Relaxed crystal structures

Co7Si (Fm-3m), relaxed in r2SCAN:
{"group": "Fm-3m", "cell": {"a": 7.021}, "sites": [["Co", "4a", 0, 0, 0], ["Co", "24d", 0, 0.25, 0.25], ["Si", "4b", 0.5, 0.5, 0.5]]}

LaCrCo8Si4 (I4/mcm), relaxed in r2SCAN:
{"group": "I4/mcm", "cell": {"a": 7.719, "c": 11.756}, "sites": [["La", "4a", 0, 0, 0.25], ["Co", "16k", 0.0682, 0.1998, 0], ["Co", "16l", 0.6231, 0.1231, 0.18], ["Cr", "4d", 0, 0.5, 0], ["Si", "16l", 0.1742, 0.6742, 0.1251]]}

LaMnCo8Si4 (I4/mcm), relaxed in r2SCAN:
{"group": "I4/mcm", "cell": {"a": 7.747, "c": 11.805}, "sites": [["La", "4a", 0, 0, 0.25], ["Co", "16k", 0.068, 0.1965, 0], ["Co", "16l", 0.6234, 0.1234, 0.1793], ["Mn", "4d", 0, 0.5, 0], ["Si", "16l", 0.1719, 0.6719, 0.1285]]}

La2MnCo17Ge4Si4 (Fmmm), relaxed in r2SCAN:
{"group": "Fmmm", "cell": {"a": 11.122, "b": 10.971, "c": 11.841}, "sites": [["La", "8f", 0.25, 0.25, 0.25], ["Mn", "4a", 0, 0, 0], ["Co", "4b", 0, 0, 0.5], ["Co", "16o", 0.1176, 0.1863, 0], ["Co", "16m", 0, 0.1297, 0.1842], ["Ge", "16n", 0.1714, 0, 0.1319], ["Co", "16o", 0.1839, 0.1186, 0.5], ["Co", "16n", 0.1181, 0, 0.3264], ["Si", "16m", 0, 0.1705, 0.3781]]}

Ta6MnCo9Si2 (P-3m1), relaxed in r2SCAN:
{"group": "P-3m1", "cell": {"a": 4.805, "c": 11.326}, "sites": [["Mn", "1a", 0, 0, 0], ["Si", "2d", "1/3", "2/3", 0.6644], ["Co", "3f", 0.5, 0, 0.5], ["Co", "6i", 0.8339, 0.1661, 0.1684], ["Ta", "2c", 0, 0, 0.3766], ["Ta", "2d", "1/3", "2/3", 0.0371], ["Ta", "2d", "1/3", "2/3", 0.2898]]}

Hf6MnCo9Si2 (P-3m1), relaxed in r2SCAN:
{"group": "P-3m1", "cell": {"a": 4.939, "c": 11.585}, "sites": [["Mn", "1a", 0, 0, 0], ["Si", "2d", "1/3", "2/3", 0.6624], ["Co", "3f", 0.5, 0, 0.5], ["Co", "6i", 0.8328, 0.1672, 0.1689], ["Hf", "2c", 0, 0, 0.3782], ["Hf", "2d", "1/3", "2/3", 0.0422], ["Hf", "2d", "1/3", "2/3", 0.2959]]}

Lu6MnCo9Si2 (P-3m1), relaxed in r2SCAN:
{"group": "P-3m1", "cell": {"a": 5.087, "c": 11.864}, "sites": [["Mn", "1a", 0, 0, 0], ["Si", "2d", "1/3", "2/3", 0.6621], ["Co", "3f", 0.5, 0, 0.5], ["Co", "6i", 0.8312, 0.1688, 0.1694], ["Lu", "2c", 0, 0, 0.3762], ["Lu", "2d", "1/3", "2/3", 0.0397], ["Lu", "2d", "1/3", "2/3", 0.2905]]}

Lu4Zr2MnCo9Si2 (P-3m1), relaxed in r2SCAN:
{"group": "P-3m1", "cell": {"a": 5.048, "c": 11.853}, "sites": [["Mn", "1a", 0, 0, 0], ["Si", "2d", "1/3", "2/3", 0.6648], ["Co", "3f", 0.5, 0, 0.5], ["Co", "6i", 0.8308, 0.1692, 0.1645], ["Lu", "2c", 0, 0, 0.3752], ["Zr", "2d", "1/3", "2/3", 0.0395], ["Lu", "2d", "1/3", "2/3", 0.288]]}

Lu5ZrMnCo9Si2 (P3m1), relaxed in r2SCAN:
{"group": "P3m1", "cell": {"a": 5.069, "c": 11.844}, "sites": [["Mn", "1a", 0, 0, 0], ["Zr", "1b", "1/3", "2/3", 0.038], ["Lu", "1c", "2/3", "1/3", 0.9592], ["Co", "3d", 0.8305, 0.1695, 0.1661], ["Co", "3d", 0.1687, 0.8313, 0.8326], ["Co", "3d", 0.4998, 0.5002, 0.4992], ["Si", "1b", "1/3", "2/3", 0.6633], ["Si", "1c", "2/3", "1/3", 0.3363], ["Lu", "1a", 0, 0, 0.374], ["Lu", "1a", 0, 0, 0.623], ["Lu", "1b", "1/3", "2/3", 0.2882], ["Lu", "1c", "2/3", "1/3", 0.71]]}

Tm5ZrMnCo9Si2 (P3m1), relaxed in r2SCAN:
{"group": "P3m1", "cell": {"a": 5.091, "c": 11.868}, "sites": [["Mn", "1a", 0, 0, 0], ["Zr", "1b", "1/3", "2/3", 0.0376], ["Tm", "1c", "2/3", "1/3", 0.9594], ["Co", "3d", 0.8302, 0.1698, 0.1656], ["Co", "3d", 0.169, 0.831, 0.833], ["Co", "3d", 0.4998, 0.5002, 0.4991], ["Si", "1b", "1/3", "2/3", 0.6632], ["Si", "1c", "2/3", "1/3", 0.3363], ["Tm", "1a", 0, 0, 0.374], ["Tm", "1a", 0, 0, 0.6228], ["Tm", "1b", "1/3", "2/3", 0.2872], ["Tm", "1c", "2/3", "1/3", 0.7107]]}

Tm5ZrMnCo9Si2 (P3m1), relaxed in r2SCAN:
{"group": "P3m1", "cell": {"a": 5.118, "c": 11.689}, "sites": [["Mn", "1a", 0, 0, 0.0012], ["Tm", "1b", "1/3", "2/3", 0.0431], ["Tm", "1c", "2/3", "1/3", 0.9568], ["Co", "3d", 0.8322, 0.1678, 0.1739], ["Co", "3d", 0.1685, 0.8315, 0.8293], ["Co", "3d", 0.4985, 0.5015, 0.4969], ["Si", "1b", "1/3", "2/3", 0.6593], ["Si", "1c", "2/3", "1/3", 0.3407], ["Zr", "1a", 0, 0, 0.3804], ["Tm", "1a", 0, 0, 0.6211], ["Tm", "1b", "1/3", "2/3", 0.2991], ["Tm", "1c", "2/3", "1/3", 0.6977]]}

Tm5ZrMnCo9Si2 (R3m), relaxed in r2SCAN:
{"group": "R3m", "cell": {"a": 5.049, "c": 36.939}, "sites": [["Co", "9b", 0.4966, 0.5034, 0], ["Co", "9b", 0.1623, 0.8377, 0.1106], ["Co", "9b", 0.5031, 0.4969, 0.2228], ["Si", "3a", 0, 0, 0.3879], ["Si", "3a", 0, 0, 0.4999], ["Mn", "3a", 0, 0, 0.6145], ["Tm", "3a", 0, 0, 0.0403], ["Zr", "3a", 0, 0, 0.9594], ["Tm", "3a", 0, 0, 0.7357], ["Tm", "3a", 0, 0, 0.8184], ["Tm", "3a", 0, 0, 0.181], ["Tm", "3a", 0, 0, 0.264]]}

Tm5ZrMnCo9Si2 (R3m), no spin, relaxed in r2SCAN:
{"group": "R3m", "cell": {"a": 5.105, "c": 34.06}, "sites": [["Co", "9b", 0.4998, 0.5002, 0], ["Co", "9b", 0.1633, 0.8367, 0.1125], ["Co", "9b", 0.4978, 0.5022, 0.225], ["Si", "3a", 0, 0, 0.3907], ["Si", "3a", 0, 0, 0.501], ["Mn", "3a", 0, 0, 0.6134], ["Tm", "3a", 0, 0, 0.0424], ["Zr", "3a", 0, 0, 0.9577], ["Tm", "3a", 0, 0, 0.7369], ["Tm", "3a", 0, 0, 0.8218], ["Tm", "3a", 0, 0, 0.1819], ["Tm", "3a", 0, 0, 0.2659]]}

Tm5ZrMnCo9Si2 (P63mc), relaxed in r2SCAN:
{"group": "P6_3mc", "cell": {"a": 5.027, "c": 24.944}, "sites": [["Mn", "2a", 0, 0, 0.0003], ["Si", "2a", 0, 0, 0.1682], ["Si", "2a", 0, 0, 0.3321], ["Co", "6c", 0.8312, 0.1688, 0.0835], ["Co", "6c", 0.1714, 0.8286, 0.2501], ["Co", "6c", 0.8305, 0.1695, 0.4164], ["Zr", "2b", "1/3", "2/3", 0.0234], ["Tm", "2b", "1/3", "2/3", 0.1456], ["Tm", "2b", "1/3", "2/3", 0.6886], ["Tm", "2b", "1/3", "2/3", 0.8107], ["Tm", "2b", "1/3", "2/3", 0.355], ["Tm", "2b", "1/3", "2/3", 0.4779]]}
